Relaxed surfaces of Zr3N2Sn2 (R-3m)

Miller indices refer to the conventional cell with roughly a = 3.3 Å, c = 36.8 Å. A slab's termination, or an adsorbate's site, needn't be the most stable one. Unless it was free, the lattice is the bulk crystal's, which may come from another functional.

A (0001) slab (2 N, 2 Sn and 3 Zr atoms), relaxed in r2SCAN:
7
Lattice="3.2671 0 0 -1.6336 2.8294 0 0 0 25.0975" pbc="T T F"
Sn 0 0 7.381
Zr 0 1.886 9.952
N 1.634 0.943 11.239
Zr 0 0 12.549
N 0 1.886 13.858
Zr 1.634 0.943 15.146
Sn 0 0 17.717

A (0001) slab with H added as an adsorbate (1 H, 6 N, 6 Sn and 9 Zr atoms), relaxed in r2SCAN with the first 15 atoms held:
22
Lattice="0 5.6588 0 -4.9007 2.8294 0 0 0 25.0975" pbc="T T F"
Sn 0 0 6.131
Sn -1.634 2.829 6.131
Sn -3.267 5.659 6.131
Zr -3.267 1.886 8.702
Zr 0 1.886 8.702
Zr -1.634 4.716 8.702
N -1.634 0.943 9.989
N -3.267 3.773 9.989
N 0 3.773 9.989
Zr 0 0 11.299
Zr -1.634 2.829 11.299
Zr -3.267 5.659 11.299
N -3.267 1.886 12.608
N 0 1.886 12.608
N -1.634 4.716 12.608
Zr -1.644 0.949 13.912
Zr -3.258 3.779 13.913
Zr -0.001 3.761 13.913
Sn -0.002 0.001 16.266
Sn -1.637 2.83 16.444
Sn -3.269 5.661 16.444
H -0.002 0.001 17.967

A (0001) slab with H added as an adsorbate (1 H, 6 N, 6 Sn and 9 Zr atoms), relaxed in r2SCAN with the first 15 atoms held:
22
Lattice="0 5.6588 0 -4.9007 2.8294 0 0 0 25.0975" pbc="T T F"
Sn 0 0 6.131
Sn -1.634 2.829 6.131
Sn -3.267 5.659 6.131
Zr -3.267 1.886 8.702
Zr 0 1.886 8.702
Zr -1.634 4.716 8.702
N -1.634 0.943 9.989
N -3.267 3.773 9.989
N 0 3.773 9.989
Zr 0 0 11.299
Zr -1.634 2.829 11.299
Zr -3.267 5.659 11.299
N -3.267 1.886 12.608
N 0 1.886 12.608
N -1.634 4.716 12.608
Zr -3.267 3.773 13.885
Zr -4.9 6.602 13.885
Zr -1.634 0.943 13.983
H -1.634 0.943 15.919
Sn -1.635 3.025 16.493
Sn -3.437 5.561 16.481
Sn -4.732 8.39 16.493

A (0001) slab with H added as an adsorbate (1 H, 6 N, 6 Sn and 9 Zr atoms), relaxed in r2SCAN with the first 15 atoms held:
22
Lattice="0 5.6588 0 -4.9007 2.8294 0 0 0 25.0975" pbc="T T F"
Sn 0 0 6.131
Sn -1.634 2.829 6.131
Sn -3.267 5.659 6.131
Zr -3.267 1.886 8.702
Zr 0 1.886 8.702
Zr -1.634 4.716 8.702
N -1.634 0.943 9.989
N -3.267 3.773 9.989
N 0 3.773 9.989
Zr 0 0 11.299
Zr -1.634 2.829 11.299
Zr -3.267 5.659 11.299
N -3.267 1.886 12.608
N 0 1.886 12.608
N -1.634 4.716 12.608
Zr -1.657 0.957 13.936
Zr -3.267 3.745 13.936
Zr -4.877 6.616 13.936
H -3.267 1.886 14.991
Sn -0.132 0.076 16.543
Sn -1.502 2.905 16.543
Sn -3.267 5.507 16.543

A (0001) slab with OH added as an adsorbate (1 H, 6 N, 1 O, 6 Sn and 9 Zr atoms), relaxed in r2SCAN with the first 15 atoms held:
23
Lattice="0 5.6588 0 -4.9007 2.8294 0 0 0 25.0975" pbc="T T F"
Sn 0 0 6.131
Sn -1.634 2.829 6.131
Sn -3.267 5.659 6.131
Zr -3.267 1.886 8.702
Zr 0 1.886 8.702
Zr -1.634 4.716 8.702
N -1.634 0.943 9.989
N -3.267 3.773 9.989
N 0 3.773 9.989
Zr 0 0 11.299
Zr -1.634 2.829 11.299
Zr -3.267 5.659 11.299
N -3.267 1.886 12.608
N 0 1.886 12.608
N -1.634 4.716 12.608
Zr -1.645 0.95 13.918
Zr -3.25 3.783 13.92
Zr -0.001 3.754 13.914
Sn 0 5.65 16.253
Sn -1.642 2.817 16.458
Sn -3.272 5.666 16.462
O -0.149 5.74 18.223
H -4.385 8.012 18.645

A (0001) slab with OH added as an adsorbate (1 H, 6 N, 1 O, 6 Sn and 9 Zr atoms), relaxed in r2SCAN with the first 15 atoms held:
23
Lattice="0 5.6588 0 -4.9007 2.8294 0 0 0 25.0975" pbc="T T F"
Sn 0 0 6.131
Sn -1.634 2.829 6.131
Sn -3.267 5.659 6.131
Zr -3.267 1.886 8.702
Zr 0 1.886 8.702
Zr -1.634 4.716 8.702
N -1.634 0.943 9.989
N -3.267 3.773 9.989
N 0 3.773 9.989
Zr 0 0 11.299
Zr -1.634 2.829 11.299
Zr -3.267 5.659 11.299
N -3.267 1.886 12.608
N 0 1.886 12.608
N -1.634 4.716 12.608
Zr -3.244 3.767 13.913
Zr -0.007 3.776 13.934
Zr -1.618 6.585 13.913
Sn -1.678 2.781 16.412
Sn -4.881 2.892 16.412
Sn -3.407 5.739 16.408
O -0.954 4.323 17.855
H -1.64 4.72 18.419
